Relaxed structures: Cmce Ga(001) on Fm-3m Ir(110)

5 cells of Ga(001) on 8 of Ir(110), with [3-10] along [001]; the film is strained by +0.3% and −1.8% in the plane and +1.1% along its normal. The learned potential PET-MAD placed the film on the substrate, for up to three pairs of terminations. DFT then relaxed up to 6 Å on each side of the interface, with the rest of the substrate held and the rest of the film rigid, and the same atoms of each slab alone.

The interface (Ga60Ir72), relaxed in r2SCAN+rVV10:
132
Lattice="0 7.6652 0 -10.8402 -3.8326 0 0 0 38.4" pbc="T T F"
Ir -10.835 -0.001 7.216
Ir -8.125 -0.001 7.216
Ir -5.415 -0.001 7.216
Ir -2.705 -0.001 7.216
Ir -10.835 3.831 7.216
Ir -8.125 3.831 7.216
Ir -5.415 3.831 7.216
Ir -2.705 3.831 7.216
Ir -9.481 -1.917 8.415
Ir -6.771 -1.917 8.415
Ir -9.481 1.916 8.415
Ir -6.771 1.916 8.415
Ir -4.061 1.916 8.415
Ir -1.351 1.916 8.415
Ir -4.061 5.748 8.415
Ir -1.351 5.748 8.415
Ir -10.838 0 9.813
Ir -8.129 0 9.813
Ir -5.418 0 9.813
Ir -2.708 0 9.813
Ir -10.838 3.832 9.813
Ir -8.129 3.832 9.813
Ir -5.418 3.832 9.813
Ir -2.708 3.832 9.813
Ir -9.485 -1.917 11.193
Ir -6.775 -1.917 11.193
Ir -9.485 1.916 11.193
Ir -6.775 1.916 11.193
Ir -4.065 1.916 11.193
Ir -1.355 1.916 11.193
Ir -4.065 5.748 11.193
Ir -1.355 5.748 11.193
Ir -8.13 0 12.514
Ir -5.42 0 12.514
Ir -2.71 0 12.514
Ir 0 0 12.514
Ir -8.13 3.833 12.514
Ir -5.42 3.833 12.514
Ir -2.71 3.833 12.514
Ir 0 3.833 12.514
Ir -9.488 1.92 13.846
Ir -9.482 -1.916 13.861
Ir -6.777 -1.912 13.873
Ir -6.774 1.917 13.851
Ir -4.065 1.915 13.876
Ir -1.358 1.921 13.853
Ir -1.353 5.744 13.874
Ir -4.066 5.75 13.856
Ir -8.133 0.01 15.238
Ir -2.714 -0.003 15.231
Ir -5.425 3.836 15.227
Ir -5.421 0.002 15.272
Ir -0.002 0.009 15.258
Ir -8.128 3.829 15.265
Ir -2.706 3.834 15.255
Ir -0.002 3.825 15.258
Ir -6.759 1.922 16.535
Ir -1.38 1.911 16.549
Ir -4.078 5.756 16.542
Ir -9.465 -1.923 16.561
Ir -6.779 -1.911 16.592
Ir -9.509 1.936 16.551
Ir -4.063 1.909 16.608
Ir -1.345 5.757 16.595
Ir -8.139 0.043 17.917
Ir -2.718 -0.047 17.922
Ir -5.4 3.837 17.895
Ir -2.726 3.848 17.934
Ir -0.022 0.038 18.009
Ir -8.119 3.836 18.027
Ir -0.003 3.799 17.992
Ir -5.42 -0.011 18.055
Ga -9.539 1.869 19.11
Ga -9.364 -1.843 19.168
Ga -6.54 1.941 19.158
Ga -1.608 1.895 19.169
Ga -4.029 5.583 19.215
Ga -1.366 4.689 19.855
Ga -7.061 -0.595 20.026
Ga -3.933 0.479 20.039
Ga -6.586 4.396 20.038
Ga -10.816 -3.774 20.47
Ga -2.94 2.421 21.468
Ga -5.11 -1.664 21.609
Ga -7.371 2.077 21.58
Ga -9.439 -1.652 21.693
Ga -1.083 5.939 21.971
Ga -5.143 3.428 22.259
Ga -2.998 -0.256 22.428
Ga -0.684 3.329 22.391
Ga -9.344 3.32 22.479
Ga -7.135 -0.409 22.553
Ga -8.254 -2.373 23.927
Ga -6.051 1.545 23.934
Ga -1.76 1.492 23.911
Ga -3.938 5.294 23.915
Ga -10.448 1.45 23.97
Ga -10.597 -3.559 24.722
Ga -8.428 0.273 24.722
Ga -4.092 0.273 24.722
Ga -6.26 4.106 24.722
Ga -1.924 4.106 24.722
Ga -9.512 -1.643 26.233
Ga -5.176 -1.643 26.233
Ga -7.344 2.189 26.233
Ga -3.008 2.189 26.233
Ga -0.84 6.022 26.233
Ga -7.197 -0.436 26.952
Ga -2.861 -0.437 26.952
Ga -9.365 3.396 26.952
Ga -5.029 3.396 26.952
Ga -0.693 3.396 26.952
Ga -8.437 -2.321 28.612
Ga -10.605 1.511 28.612
Ga -6.269 1.511 28.612
Ga -1.933 1.511 28.612
Ga -4.101 5.344 28.612
Ga -10.718 -3.572 29.157
Ga -8.55 0.26 29.157
Ga -4.214 0.26 29.157
Ga -6.382 4.093 29.157
Ga -2.046 4.093 29.157
Ga -8.986 -1.332 31.189
Ga -4.65 -1.332 31.189
Ga -6.742 0.043 31.17
Ga -2.406 0.043 31.17
Ga -6.818 2.501 31.189
Ga -2.482 2.501 31.189
Ga -8.91 3.876 31.17
Ga -4.574 3.876 31.17
Ga -0.238 3.876 31.17
Ga -0.314 6.334 31.189

The strained slab of Cmce Ga(001) alone (Ga60), relaxed in r2SCAN+rVV10:
60
Lattice="0 7.6652 0 -10.8402 -3.8326 0 0 0 25.6" pbc="T T F"
Ga -10.029 -3.267 7.09
Ga -7.817 -1.907 7.08
Ga -7.861 0.566 7.091
Ga -3.526 0.566 7.091
Ga -9.985 1.925 7.08
Ga -5.649 1.925 7.079
Ga -1.313 1.924 7.079
Ga -5.694 4.399 7.091
Ga -1.357 4.398 7.091
Ga -3.481 5.757 7.079
Ga -9.674 -1.632 9.088
Ga -5.337 -1.631 9.088
Ga -7.505 2.201 9.088
Ga -3.169 2.201 9.087
Ga -1.002 6.033 9.088
Ga -7.396 -0.399 9.666
Ga -3.059 -0.399 9.666
Ga -9.564 3.433 9.666
Ga -5.228 3.434 9.666
Ga -0.891 3.433 9.666
Ga -8.29 -2.361 11.279
Ga -10.458 1.472 11.279
Ga -6.122 1.471 11.279
Ga -1.786 1.471 11.279
Ga -3.954 5.304 11.279
Ga -10.616 -3.551 12.047
Ga -8.448 0.281 12.047
Ga -4.112 0.281 12.047
Ga -6.279 4.114 12.047
Ga -1.943 4.114 12.047
Ga -9.531 -1.636 13.558
Ga -5.195 -1.636 13.558
Ga -7.363 2.197 13.558
Ga -3.027 2.197 13.558
Ga -0.859 6.029 13.558
Ga -7.216 -0.429 14.277
Ga -2.88 -0.429 14.277
Ga -9.384 3.404 14.277
Ga -5.048 3.404 14.277
Ga -0.712 3.404 14.277
Ga -8.456 -2.314 15.937
Ga -10.624 1.519 15.937
Ga -6.288 1.519 15.937
Ga -1.952 1.519 15.937
Ga -4.12 5.351 15.937
Ga -10.737 -3.565 16.482
Ga -8.569 0.268 16.482
Ga -4.233 0.268 16.482
Ga -6.401 4.1 16.482
Ga -2.065 4.1 16.482
Ga -9.005 -1.324 18.514
Ga -4.669 -1.324 18.514
Ga -6.761 0.051 18.495
Ga -2.425 0.051 18.495
Ga -6.837 2.509 18.514
Ga -2.501 2.509 18.514
Ga -8.929 3.883 18.495
Ga -4.593 3.883 18.495
Ga -0.257 3.883 18.495
Ga -0.333 6.341 18.514
